Relaxed structures: ZrS3 on MgAl2Se4

In the stack, the two sheets are strained by up to about 3% to share a cell.

The stack (Al22Mg11S48Se44Zr16), relaxed in r2SCAN+rVV10:
141
Lattice="10.2752 0 0 0.3644 14.2463 0 0 0 33.0468" pbc="T T F"
Se 10.254 0.005 7.034
Se 6.55 1.3 7.036
Se 2.85 2.596 7.034
Se 9.422 3.89 7.032
Se 5.717 5.184 7.035
Se 2.014 6.482 7.032
Se 8.588 7.776 7.034
Se 4.885 9.069 7.034
Se 1.178 10.366 7.033
Se 7.752 11.661 7.036
Se 4.05 12.956 7.036
Al 2.184 0.433 8.067
Al 8.755 1.728 8.067
Al 5.053 3.022 8.076
Al 1.352 4.318 8.067
Al 7.923 5.613 8.065
Al 4.219 6.907 8.067
Al 0.518 8.204 8.071
Al 7.089 9.498 8.071
Al 3.385 10.792 8.064
Al 9.958 12.089 8.072
Al 6.254 13.382 8.078
Se 2.218 0.423 10.356
Se 8.785 1.711 10.355
Se 5.09 3.012 10.364
Se 1.384 4.308 10.356
Se 7.961 5.601 10.353
Se 4.254 6.891 10.355
Se 0.552 8.191 10.359
Se 7.127 9.487 10.36
Se 3.424 10.778 10.352
Se 9.992 12.073 10.361
Se 6.291 13.376 10.367
Mg 10.27 0.001 11.773
Mg 6.577 1.303 11.817
Mg 2.864 2.593 11.781
Mg 9.437 3.877 11.767
Mg 5.746 5.187 11.777
Mg 2.036 6.477 11.784
Mg 8.607 7.764 11.784
Mg 4.906 9.048 11.766
Mg 1.211 10.358 11.778
Mg 7.774 11.655 11.799
Mg 4.061 12.949 11.774
Se 4.348 0.87 13.216
Se 0.644 2.171 13.21
Se 7.223 3.469 13.224
Se 3.524 4.758 13.212
Se 10.087 6.048 13.211
Se 6.391 7.348 13.219
Se 2.689 8.645 13.211
Se 9.256 9.936 13.218
Se 5.548 11.229 13.216
Se 1.844 12.533 13.21
Se 8.419 13.824 13.226
Al 4.389 0.853 15.506
Al 0.683 2.162 15.5
Al 7.256 3.449 15.515
Al 3.556 4.741 15.503
Al 10.116 6.044 15.502
Al 6.422 7.332 15.511
Al 2.719 8.634 15.501
Al 9.282 9.927 15.509
Al 5.586 11.218 15.507
Al 1.886 12.523 15.5
Al 8.453 13.812 15.517
Se 0.025 0.001 16.538
Se 2.89 2.578 16.532
Se 9.461 3.883 16.547
Se 2.05 6.469 16.524
Se 4.922 9.049 16.545
Se 1.218 10.361 16.528
Se 4.088 12.936 16.545
Se 6.588 1.285 16.557
Se 5.759 5.167 16.552
Se 8.625 7.767 16.555
Se 7.788 11.65 16.557
S 2.127 2.822 20.126
S 7.262 2.823 20.095
S 5.199 2.872 20.086
S 10.338 2.856 20.105
S 0.164 6.429 20.081
S 2.226 6.371 20.141
S 5.285 6.444 20.101
S 7.347 6.374 20.095
S 2.301 9.934 20.097
S 7.435 9.934 20.088
S 5.372 10.009 20.122
S 10.513 9.994 20.112
S 2.38 13.505 20.083
S 7.534 13.507 20.091
S 10.592 13.545 20.138
S 5.471 13.56 20.104
Zr 1.049 1.06 21.703
Zr 6.188 1.067 21.69
Zr 1.129 4.622 21.703
Zr 6.27 4.627 21.69
Zr 1.227 8.184 21.699
Zr 6.367 8.189 21.695
Zr 1.327 11.744 21.7
Zr 6.467 11.751 21.695
S 3.62 1.062 22.59
S 8.754 1.064 22.592
S 3.705 4.624 22.592
S 8.84 4.625 22.589
S 3.799 8.188 22.593
S 8.935 8.185 22.588
S 3.895 11.75 22.591
S 9.032 11.747 22.592
S 1.094 2.843 23.591
S 6.232 2.846 23.58
S 1.184 6.406 23.59
S 6.323 6.406 23.582
S 1.279 9.966 23.588
S 6.418 9.97 23.584
S 1.372 13.526 23.59
S 6.509 13.533 23.582
Zr 3.666 2.842 24.479
Zr 8.802 2.842 24.479
Zr 3.757 6.404 24.479
Zr 8.893 6.403 24.479
Zr 3.849 9.966 24.479
Zr 8.986 9.964 24.479
Zr 3.94 13.527 24.479
Zr 9.077 13.527 24.479
S 4.656 1.032 26.069
S 9.792 1.032 26.069
S 2.593 1.087 26.073
S 7.729 1.087 26.073
S 2.684 4.648 26.073
S 4.747 4.594 26.069
S 7.819 4.649 26.073
S 9.883 4.594 26.069
S 2.775 8.21 26.074
S 4.838 8.155 26.069
S 7.911 8.21 26.073
S 9.974 8.155 26.069
S 4.929 11.717 26.069
S 10.066 11.717 26.069
S 2.866 11.772 26.073
S 8.002 11.772 26.073
